Relaxed structures from a DFT study of these cases:
- an O vacancy with added H near the interface of amorphous HfO2 on amorphous In3GaZn2O8
- an O vacancy near the interface of amorphous HfO2 on amorphous In3GaZn2O8

They can include metastable forms and reference structures, such as a clean host or a free molecule. Learned potentials proposed many of the starting structures, and made any amorphous part.

A periodic cell (Ga10HHf40In30O159Zn20, charge +1), relaxed in HSE06:
260
Lattice="11 0 0 0 11 0 0 0 26.6804" pbc="T T T"
O 4.338 5.799 0.326
In 1.716 9.258 0.271
O 5.05 0.037 0.529
O 3.482 8.305 0.715
Ga 0.829 4.09 0.755
O 10.505 5.406 0.911
In 9.641 1.835 0.961
Zn 5.078 1.896 1.114
O 0.408 7.798 1.115
O 7.036 5.322 1.428
Zn 6.904 7.409 1.422
O 7.425 9.693 1.472
O 8.858 7.375 1.562
In 9.612 9.412 1.797
In 1.907 0.956 1.938
O 0.605 2.599 1.909
O 0.7 10.229 1.899
O 1.942 5.083 1.961
In 4.853 9.539 1.97
In 3.664 6.544 2.111
Zn 7.219 0.418 2.34
O 3.568 2.165 2.44
In 8.903 5.288 2.355
Ga 0.738 6.478 2.403
O 9.238 0.424 2.485
O 6.457 2.298 2.513
Zn 5.947 4.146 2.45
O 9.184 3.226 2.772
O 5.383 7.645 2.757
O 3.112 10.425 2.927
Zn 3.029 3.837 3.265
O 2.12 7.382 3.264
O 4.611 5.056 3.441
O 5.762 10.719 3.568
O 10.495 5.998 3.654
In 1.526 9.271 3.701
Zn 4.203 0.86 3.86
O 10.253 9.116 3.888
Zn 7.779 2.463 3.969
In 0.011 3.355 4.007
O 7.903 5.645 4.243
O 0.661 1.287 4.32
In 9.937 0.132 4.53
O 1.852 4.011 4.747
In 5.763 6.6 4.662
In 9.229 7.407 4.673
O 8.003 0.694 4.939
O 7.273 8.117 4.874
In 6.625 9.952 5.34
O 3.458 1.31 5.526
O 9.808 3.681 5.644
O 7.071 3.115 5.678
O 3.819 6.916 5.672
O 1.838 9.324 5.752
Ga 8.102 4.67 5.854
In 2.594 5.268 6.214
In 1.522 1.083 6.268
O 6.326 5.532 6.344
O 4.739 9.705 6.346
O 10.634 0.018 6.541
Ga 3.339 8.474 6.52
O 9.907 7.905 6.558
Ga 4.258 0.404 6.928
In 7.631 1.452 6.942
Zn 5.515 3.61 6.865
Zn 0.308 9.163 6.989
O 7.449 10.388 7.214
O 5.571 1.58 7.396
O 3.836 4.262 7.477
O 8.819 5.291 7.468
O 1.032 5.474 7.51
In 10.577 3.946 7.673
O 2.746 0.265 7.942
O 0.85 2.218 7.938
Ga 9.171 7.017 7.947
O 9.076 2.315 8.081
Zn 6.364 6.066 8.157
O 2.796 8.092 8.245
In 10.291 0.586 8.577
O 7.556 7.553 8.735
O 6.335 4.099 8.807
O 0.469 9.769 8.882
Zn 1.491 6.678 9.004
In 7.062 9.646 9.084
O 10.433 7.004 9.294
Zn 5.441 1.337 9.398
Zn 2.15 1.903 9.358
In 4.307 4.471 9.511
In 2.613 9.748 9.542
O 5.082 10.397 9.585
O 7.294 1.341 9.778
In 8.021 3.397 9.784
O 10.047 4.219 9.814
O 5.253 6.439 9.796
O 9.036 10.069 9.76
O 3.99 2.459 9.884
Ga 10.501 8.788 10.247
O 2.671 5.604 10.31
O 10.404 1.238 10.53
O 1.347 8.031 10.719
O 2.338 0.423 10.754
Ga 9.813 5.883 10.792
In 6.992 7.038 10.947
O 8.012 5.265 11.153
In 3.778 7.14 11.166
O 6.713 9.071 11.196
In 8.509 0.627 11.268
O 1.667 2.922 11.261
O 9.173 7.643 11.297
O 3.619 9.122 11.524
Ga 5.203 10.106 11.522
In 10.61 3.055 11.622
Zn 0.73 0.366 11.77
In 3.602 1.899 11.911
O 8.509 2.746 11.88
O 10.789 9.67 12.085
O 5.466 0.862 12.24
O 4.126 4.004 12.212
In 2.121 4.711 12.206
O 10.916 5.231 12.18
O 5.411 6.707 12.516
In 1.269 8.279 12.788
Zn 7.75 4.202 12.976
In 9.08 8.764 13.027
O 8.149 10.74 13.079
O 10.838 1.453 13.163
Ga 5.384 4.927 13.199
O 2.554 6.572 13.21
O 2.698 0.976 13.587
O 5.239 9.835 13.671
O 10.647 7.457 13.863
Zn 5.833 7.992 13.949
O 1.159 3.836 13.984
O 7.702 7.787 14.114
Hf 6.36 0.414 14.211
Zn 3.417 10.281 14.326
O 9.149 4.528 14.383
Hf 10.929 5.533 14.35
Zn 9.736 0.507 14.561
Hf 1.256 1.877 14.639
H 9.936 2.882 14.643
O 2.213 8.751 14.636
O 4.454 5.274 14.915
O 5.235 2.004 15.063
Hf 3.122 6.936 15.268
O 8.053 0.431 15.424
O 0.466 10.989 15.413
O 10.236 2.471 15.475
Zn 8.303 6.806 15.573
O 4.849 7.964 15.653
Hf 5.734 3.913 15.824
O 1.474 5.872 15.796
O 2.428 2.374 16.22
O 9.967 5.97 16.236
O 5.789 10.797 16.157
O 3.091 10.731 16.268
O 7.42 2.809 16.386
O 7.065 5.377 16.362
Hf 9.095 3.981 16.53
Hf 1.372 9.711 16.693
Hf 4.31 1.222 16.834
O 7.595 7.944 17.071
O 2.412 7.83 17.205
Hf 5.763 8.957 17.172
Hf 7.772 0.947 17.326
O 4.624 3.445 17.334
O 10.756 8.309 17.374
O 0.083 4.088 17.54
Hf 0.638 6.44 17.614
O 9.447 10.715 17.692
Hf 1.973 3.336 17.891
O 9.249 2.139 18.186
O 5.913 1.298 18.308
O 8.604 4.716 18.293
Hf 7.04 6.086 18.347
O 5.284 7.411 18.409
Hf 9.012 8.838 18.355
O 4.467 9.91 18.508
O 7.184 10.046 18.488
O 1.282 10.679 18.465
O 3.351 1.912 18.653
O 2.149 5.197 18.678
O 0.887 2.151 19.107
Hf 10.483 0.585 19.229
O 5.948 4.831 19.278
Hf 3.623 8.172 19.437
Hf 5.231 3.013 19.47
Hf 10.065 3.699 19.451
O 10.688 5.897 19.482
O 8.316 7.214 19.503
O 1.523 7.754 19.751
O 10.011 9.505 19.992
Hf 5.874 10.704 20.02
Hf 2.494 0.706 20.088
O 6.829 2.486 20.503
Hf 1.528 5.807 20.628
O 3.629 6.551 20.642
O 4.511 1.058 20.711
O 9.832 1.961 20.682
O 8.742 4.508 20.757
O 2.712 9.751 20.751
O 5.047 9.033 20.893
O 0.631 0.21 20.991
O 0.501 4.006 21.016
Hf 9.296 6.365 21.144
O 4.301 3.707 21.16
Hf 0.703 9.099 21.198
O 7.308 10.636 21.355
O 2.295 1.943 21.713
O 0.105 7.002 21.86
Hf 7.482 3.52 22.013
Hf 0.311 2.161 22.089
O 8.049 7.631 22.101
Hf 4.385 5.517 22.253
O 6.406 5.239 22.383
O 2.248 5.661 22.528
Hf 3.894 9.168 22.619
Hf 4.151 2.169 22.667
Hf 8.21 9.547 22.662
O 1.96 8.583 22.82
O 10.227 9.42 22.79
O 4.214 0.062 23.119
O 8.853 5.385 23.079
O 6.193 2.377 23.252
O 8.903 2.636 23.267
O 4.787 7.398 23.262
O 4.032 4.066 23.643
O 0.595 0.701 23.714
O 0.428 3.271 23.811
Hf 7.269 6.612 23.809
Hf 1.351 6.886 23.832
O 8.624 10.935 24.232
O 7.284 8.671 24.258
O 3.209 1.842 24.562
Hf 9.72 4.234 24.552
Hf 7.544 1.717 24.672
Hf 10.514 10.267 24.691
O 3.753 9.228 24.843
O 6.142 0.217 24.941
O 10.934 5.932 24.905
O 5.755 5.828 24.997
O 2.815 6.331 25.038
O 0.595 8.528 25.238
Hf 4.134 0.142 25.276
Hf 1.17 1.921 25.262
O 8.028 3.534 25.462
O 8.418 6.271 25.482
Hf 3.85 4.359 25.615
Hf 4.495 7.418 25.602
Hf 7.301 9.92 26.084
O 10.855 0.587 26.188
O 10.59 3.137 26.204
O 9.302 9.174 26.212
O 2.158 3.533 26.275
Zn 6.76 4.707 26.307
O 5.264 3.208 26.41
Hf 10.028 7.131 26.367
O 2.383 0.314 26.507
O 6.057 8.32 26.549
O 7.969 0.985 26.613

A periodic cell (Ga10HHf40In30O159Zn20, charge +1), relaxed in HSE06:
260
Lattice="11 0 0 0 11 0 0 0 26.6804" pbc="T T T"
O 4.35 5.783 0.332
In 1.722 9.246 0.28
O 5.051 0.023 0.537
O 3.487 8.292 0.724
Ga 0.837 4.074 0.755
O 10.513 5.393 0.917
In 9.649 1.822 0.962
Zn 5.074 1.883 1.11
O 0.416 7.784 1.12
O 7.037 5.312 1.433
Zn 6.912 7.403 1.429
O 7.439 9.673 1.476
O 8.867 7.362 1.573
In 9.626 9.401 1.804
O 0.606 2.587 1.913
O 0.711 10.209 1.919
In 1.907 0.941 1.95
O 1.946 5.065 1.969
In 4.851 9.526 1.976
In 3.669 6.528 2.11
Zn 7.223 0.406 2.321
O 3.566 2.154 2.439
In 8.905 5.278 2.353
Ga 0.743 6.463 2.406
O 9.245 0.413 2.49
O 6.451 2.284 2.514
Zn 5.946 4.134 2.452
O 9.181 3.216 2.776
O 5.385 7.633 2.765
O 3.115 10.41 2.95
Zn 3.028 3.821 3.275
O 2.129 7.359 3.273
O 4.609 5.043 3.449
O 5.772 10.707 3.567
O 10.504 5.976 3.659
In 1.546 9.245 3.735
Zn 4.218 0.856 3.852
O 10.269 9.106 3.903
Zn 7.777 2.437 3.964
In 0.003 3.369 4.003
O 7.909 5.644 4.238
O 0.655 1.301 4.325
In 9.947 0.125 4.536
In 5.762 6.592 4.662
In 9.234 7.396 4.675
O 1.852 3.986 4.766
O 8.011 0.678 4.946
O 7.273 8.103 4.889
In 6.625 9.941 5.343
O 3.46 1.322 5.508
O 7.079 3.097 5.671
O 9.812 3.697 5.652
O 3.834 6.904 5.72
Ga 8.099 4.661 5.843
O 1.849 9.239 5.795
In 2.594 5.26 6.218
In 1.519 1.173 6.269
O 6.317 5.498 6.327
O 4.736 9.706 6.358
O 10.656 0.041 6.552
O 9.901 7.923 6.556
Ga 3.363 8.452 6.584
Zn 5.504 3.592 6.839
Ga 4.246 0.41 6.91
In 7.625 1.44 6.946
Zn 0.297 9.182 6.987
O 7.444 10.379 7.215
O 5.564 1.572 7.393
O 3.821 4.223 7.471
O 8.798 5.322 7.456
O 1.024 5.511 7.5
In 10.561 3.981 7.674
O 2.721 0.306 7.908
O 0.838 2.267 7.946
Ga 9.158 7.052 7.948
O 9.072 2.313 8.078
Zn 6.438 6.041 8.132
O 2.893 8.096 8.363
In 10.296 0.586 8.592
O 7.552 7.576 8.738
O 6.344 4.065 8.781
O 0.481 9.759 8.892
Zn 1.44 6.695 9.006
In 7.042 9.68 9.094
O 10.412 7.022 9.301
Zn 5.417 1.339 9.402
Zn 2.109 1.99 9.395
In 4.329 4.454 9.494
In 2.603 9.861 9.517
O 5.004 10.408 9.585
O 7.281 1.27 9.748
In 8.019 3.362 9.749
O 5.301 6.407 9.729
O 10.02 4.244 9.801
O 9.041 10.067 9.759
O 3.981 2.465 9.903
O 2.695 5.625 10.264
Ga 10.497 8.801 10.278
O 10.396 1.247 10.543
O 2.287 0.481 10.758
Ga 9.791 5.91 10.803
In 3.784 7.285 10.829
O 1.329 7.975 10.752
In 6.98 7.061 10.971
O 7.985 5.286 11.131
O 6.625 9.07 11.146
O 1.641 2.98 11.216
In 8.508 0.619 11.275
O 9.157 7.67 11.321
O 3.549 9.157 11.538
Ga 5.15 10.135 11.538
In 10.592 3.082 11.595
O 8.459 2.753 11.828
Zn 0.722 0.411 11.863
In 3.562 1.921 11.942
In 2.118 4.77 12.145
O 10.799 9.692 12.085
O 5.427 0.883 12.238
O 4.09 4.015 12.203
O 10.893 5.24 12.17
O 5.237 6.76 12.447
In 1.294 8.315 12.805
Zn 7.616 4.208 12.852
O 8.042 10.691 13.028
In 9.085 8.792 13.075
O 10.772 1.54 13.189
Ga 5.305 5.003 13.172
O 2.186 6.443 13.458
O 2.607 0.979 13.569
O 5.198 9.843 13.659
O 10.635 7.532 13.903
Zn 5.788 7.994 13.907
H 9.6 3.386 14.036
O 1.208 3.871 13.965
O 7.66 7.678 14.008
Hf 6.361 0.395 14.195
O 9.245 4.268 14.234
Hf 0.113 5.629 14.346
Zn 3.376 10.34 14.326
Zn 9.793 0.678 14.749
Hf 1.198 1.994 14.697
O 2.264 8.737 14.66
O 4.444 5.274 14.9
O 5.253 1.998 15.043
Hf 3.123 6.926 15.335
O 8.065 0.403 15.405
O 0.496 10.918 15.389
Zn 8.271 6.789 15.543
O 4.871 7.951 15.649
O 10.438 2.419 15.69
Hf 5.769 3.912 15.798
O 1.505 5.837 15.936
O 9.936 5.851 16.058
O 2.489 2.411 16.225
O 5.811 10.79 16.156
O 7.481 2.804 16.339
O 7.003 5.413 16.336
O 3.109 10.742 16.285
Hf 9.249 3.854 16.495
Hf 1.39 9.718 16.678
Hf 4.333 1.236 16.823
O 7.628 7.943 17.038
Hf 5.781 8.939 17.168
Hf 7.776 0.933 17.315
O 4.704 3.438 17.333
O 2.472 7.817 17.261
O 10.767 8.255 17.371
O 0.118 4.143 17.627
Hf 0.698 6.449 17.728
O 9.461 10.705 17.679
Hf 1.984 3.331 17.91
O 9.236 2.119 18.229
O 8.642 4.691 18.229
O 5.934 1.289 18.305
Hf 7.08 6.039 18.326
Hf 9.025 8.823 18.341
O 5.308 7.392 18.405
O 4.486 9.886 18.511
O 7.2 10.029 18.485
O 1.286 10.671 18.461
O 3.373 1.918 18.656
O 2.197 5.172 18.744
O 0.898 2.132 19.111
Hf 10.489 0.573 19.229
O 5.988 4.819 19.305
Hf 3.635 8.14 19.41
Hf 5.255 3.006 19.471
Hf 10.051 3.691 19.467
O 10.69 5.881 19.53
O 8.338 7.199 19.486
O 1.508 7.7 19.716
O 10.026 9.488 19.983
Hf 5.887 10.684 20.017
Hf 2.506 0.684 20.073
O 6.837 2.46 20.516
O 4.519 1.034 20.708
O 9.843 1.944 20.701
O 8.716 4.513 20.744
Hf 1.536 5.775 20.676
O 3.627 6.564 20.681
O 2.713 9.713 20.725
O 5.063 9.022 20.895
O 0.647 0.188 20.99
O 0.5 3.987 21.038
Hf 9.297 6.359 21.149
O 4.316 3.695 21.165
Hf 0.709 9.079 21.188
O 7.324 10.624 21.354
O 2.309 1.922 21.704
O 0.116 6.99 21.88
Hf 7.486 3.502 22.019
Hf 0.329 2.136 22.09
O 8.047 7.623 22.101
Hf 4.4 5.499 22.263
O 6.416 5.223 22.399
O 2.26 5.638 22.562
Hf 3.905 9.143 22.605
Hf 4.159 2.146 22.664
Hf 8.216 9.538 22.664
O 1.968 8.568 22.814
O 10.233 9.412 22.786
O 4.221 0.037 23.117
O 8.865 5.373 23.081
O 6.198 2.36 23.259
O 8.9 2.625 23.278
O 4.802 7.383 23.276
O 4.042 4.045 23.65
O 0.608 0.68 23.72
O 0.433 3.247 23.816
Hf 7.276 6.599 23.814
Hf 1.358 6.882 23.847
O 8.629 10.923 24.242
O 7.294 8.658 24.265
O 3.213 1.817 24.559
Hf 9.729 4.217 24.554
Hf 7.545 1.706 24.682
Hf 10.522 10.252 24.691
O 3.754 9.209 24.846
O 6.146 0.2 24.95
O 10.941 5.918 24.912
O 5.763 5.813 25.003
O 2.82 6.32 25.056
O 0.604 8.515 25.243
Hf 4.138 0.12 25.274
Hf 1.179 1.903 25.266
O 8.04 3.519 25.476
O 8.424 6.259 25.489
Hf 3.857 4.347 25.618
Hf 4.503 7.406 25.604
Hf 7.312 9.902 26.085
O 10.861 0.57 26.192
O 10.599 3.123 26.207
O 9.312 9.158 26.218
O 2.168 3.516 26.279
Zn 6.768 4.695 26.311
O 5.272 3.194 26.41
Hf 10.035 7.117 26.371
O 2.389 0.298 26.516
O 7.971 0.97 26.626
O 6.062 8.309 26.556

A periodic cell (Ga10Hf40In30O160Zn20), relaxed in r2SCAN:
260
Lattice="11 0 0 0 11 0 0 0 26.6804" pbc="T T T"
O 4.31 5.713 0.324
In 1.715 9.253 0.278
O 5.061 10.972 0.491
Ga 0.818 4.081 0.741
O 3.462 8.239 0.718
In 9.598 1.828 0.949
O 10.479 5.378 0.877
Zn 5.055 1.854 1.049
O 0.402 7.758 1.113
O 6.956 5.285 1.43
Zn 6.893 7.388 1.424
O 7.409 9.632 1.467
O 8.843 7.326 1.562
In 9.611 9.373 1.8
O 0.536 2.611 1.883
O 0.698 10.188 1.905
O 1.912 5.019 2.018
In 4.839 9.489 1.969
In 1.826 0.954 2.07
In 3.649 6.469 2.121
Zn 7.227 0.378 2.308
In 8.854 5.255 2.306
O 3.538 2.168 2.356
Ga 0.726 6.451 2.411
O 9.232 0.387 2.469
O 6.355 2.221 2.53
Zn 5.912 4.087 2.49
O 9.089 3.187 2.714
O 5.375 7.586 2.75
O 3.133 10.411 2.945
Zn 3.002 3.758 3.335
O 2.115 7.321 3.301
O 4.565 4.989 3.486
O 5.801 10.659 3.539
Zn 4.328 0.906 3.732
O 10.506 5.85 3.654
In 1.558 9.236 3.743
Zn 7.744 2.405 3.941
In 10.945 3.424 3.933
O 10.28 9.055 3.885
O 0.707 1.282 4.178
O 7.869 5.605 4.206
In 9.984 0.107 4.512
In 5.778 6.56 4.648
In 9.255 7.351 4.678
O 8.031 0.669 4.925
O 1.834 3.782 4.884
O 7.291 8.057 4.913
In 6.677 9.921 5.329
O 3.565 1.443 5.371
O 7.024 3.076 5.637
O 9.748 3.628 5.616
O 3.876 6.871 5.712
Ga 8.053 4.638 5.821
O 1.892 9.195 5.803
In 1.58 1.48 6.123
In 2.633 5.224 6.206
O 4.764 9.729 6.339
O 6.292 5.468 6.353
O 10.771 0.116 6.5
Ga 3.423 8.441 6.521
O 9.897 8.001 6.553
Ga 4.278 0.472 6.753
Zn 5.471 3.571 6.82
In 7.656 1.436 6.913
Zn 0.334 9.227 6.946
O 7.512 10.361 7.216
O 0.959 5.564 7.349
O 5.593 1.559 7.4
O 8.794 5.354 7.407
O 3.796 4.158 7.52
In 10.531 4 7.615
O 2.764 0.508 7.784
O 0.854 2.345 7.932
Ga 9.102 7.104 7.897
O 9.077 2.327 8.093
Zn 6.448 6.025 8.155
O 2.964 8.143 8.344
In 10.356 0.593 8.526
O 6.373 4.067 8.767
O 7.515 7.575 8.756
Zn 1.289 6.577 8.923
O 0.576 9.756 8.882
In 7.065 9.693 9.098
Zn 2.188 2.101 9.323
O 10.337 7.028 9.273
In 2.69 10.072 9.306
Zn 5.43 1.252 9.363
In 4.411 4.433 9.556
O 4.918 10.337 9.632
O 7.293 1.15 9.718
In 8.028 3.323 9.743
O 10.095 4.242 9.778
O 5.325 6.412 9.848
O 9.116 9.98 9.756
O 4.068 2.432 9.909
O 2.666 5.566 10.077
In 3.599 7.453 10.29
Ga 10.566 8.764 10.252
O 10.422 1.162 10.514
O 2.377 0.504 10.748
O 1.295 7.736 10.698
Ga 9.812 5.886 10.77
In 7.021 7.096 11.02
O 1.721 2.979 11.141
O 8.005 5.243 11.062
O 6.684 9.152 11.19
In 8.511 0.513 11.25
O 9.183 7.609 11.41
In 10.655 2.99 11.511
O 3.529 9.023 11.643
Ga 5.116 10.08 11.605
Zn 0.79 0.338 11.768
O 8.492 2.711 11.812
In 3.662 1.957 11.927
In 2.057 4.85 11.968
O 4.189 4.129 12.118
O 10.983 9.602 12.079
O 10.827 5.111 12.218
O 5.506 0.871 12.254
In 1.598 8.26 12.709
Zn 8.226 4.347 12.783
O 5.965 6.596 12.827
O 10.951 1.519 13.117
O 8.284 10.781 13.141
Ga 4.56 5.534 13.211
O 2.889 6.524 13.249
In 9.361 8.729 13.157
O 2.801 1.003 13.604
O 5.235 9.83 13.655
O 10.944 7.339 13.821
O 1.539 3.972 13.853
Zn 6.029 8.086 14.043
Hf 6.373 0.425 14.236
O 8.876 4.993 14.394
Hf 0.006 5.427 14.413
O 7.894 8.223 14.425
Zn 3.455 10.297 14.402
Zn 9.692 0.602 14.473
Hf 1.358 2.036 14.541
O 2.232 8.761 14.708
O 4.436 5.318 15.05
O 5.27 2.062 15.055
O 10.695 3.283 15.214
O 9.499 2.448 15.307
O 0.428 0.17 15.428
O 7.993 0.467 15.483
Zn 8.305 6.77 15.521
Hf 3.123 7.055 15.478
O 4.912 7.991 15.675
Hf 5.673 3.917 15.922
O 1.519 5.845 15.88
O 5.683 10.778 16.119
O 2.434 2.392 16.233
O 10.015 5.998 16.279
O 3.023 10.747 16.303
O 7.035 5.404 16.378
Hf 9.026 4.078 16.491
O 7.312 2.872 16.573
Hf 1.245 9.832 16.683
Hf 4.273 1.207 16.859
O 7.592 7.911 17.132
Hf 5.799 8.977 17.213
O 2.471 7.864 17.311
Hf 7.777 0.992 17.376
O 4.555 3.47 17.394
O 10.775 8.325 17.365
O 0.048 4.091 17.633
Hf 0.612 6.432 17.672
O 9.485 10.707 17.682
Hf 1.934 3.33 17.919
O 5.876 1.289 18.315
O 9.234 2.105 18.282
O 8.567 4.715 18.312
Hf 9.015 8.839 18.346
Hf 7.034 6.102 18.379
O 5.256 7.42 18.412
O 4.464 9.934 18.513
O 7.2 10.08 18.494
O 1.253 10.691 18.483
O 3.32 1.881 18.659
O 2.144 5.186 18.717
O 0.869 2.136 19.156
Hf 10.447 0.577 19.28
O 5.91 4.848 19.301
Hf 3.559 8.184 19.385
Hf 5.212 3.02 19.486
Hf 10.026 3.692 19.476
O 10.652 5.901 19.508
O 8.308 7.227 19.534
O 1.458 7.74 19.744
O 9.982 9.499 20.011
Hf 5.867 10.723 20.042
Hf 2.475 0.698 20.11
O 6.818 2.482 20.501
O 3.599 6.599 20.646
O 4.497 1.066 20.729
O 9.797 1.955 20.743
Hf 1.502 5.798 20.652
O 2.693 9.729 20.731
O 8.7 4.518 20.766
O 5.057 9.059 20.901
O 0.615 0.19 21.026
O 0.469 4.009 21.041
O 4.249 3.707 21.141
Hf 9.27 6.366 21.174
Hf 0.678 9.086 21.214
O 7.321 10.67 21.362
O 2.275 1.941 21.726
O 0.082 6.994 21.89
Hf 7.477 3.504 22.028
Hf 0.294 2.153 22.121
O 8.011 7.631 22.112
Hf 4.373 5.52 22.225
O 6.385 5.216 22.378
O 2.239 5.655 22.534
Hf 3.889 9.139 22.606
Hf 4.129 2.165 22.67
Hf 8.187 9.551 22.672
O 1.949 8.573 22.82
O 10.202 9.407 22.799
O 4.161 0.042 23.108
O 8.822 5.372 23.097
O 6.168 2.368 23.246
O 8.887 2.62 23.29
O 4.794 7.372 23.261
O 4.012 4.067 23.614
O 0.582 0.684 23.734
O 0.433 3.266 23.819
Hf 7.231 6.604 23.821
Hf 1.332 6.878 23.845
O 8.601 10.938 24.244
O 7.245 8.67 24.259
O 3.207 1.855 24.562
Hf 9.714 4.204 24.557
Hf 7.498 1.709 24.696
Hf 10.485 10.248 24.709
O 3.743 9.191 24.844
O 6.112 0.192 24.904
O 10.905 5.915 24.892
O 5.728 5.783 24.996
O 2.786 6.3 25.042
O 0.574 8.505 25.237
Hf 4.103 0.117 25.262
Hf 1.162 1.881 25.296
O 8.025 3.519 25.495
O 8.375 6.281 25.495
Hf 3.851 4.29 25.593
Hf 4.463 7.371 25.612
Hf 7.251 9.894 26.084
O 10.822 0.553 26.211
O 10.58 3.104 26.178
O 9.265 9.148 26.202
O 5.296 3.108 26.301
O 2.146 3.519 26.273
Zn 6.733 4.682 26.31
Hf 10.011 7.116 26.352
O 2.364 0.306 26.481
O 6.037 8.265 26.54
O 7.901 0.959 26.633
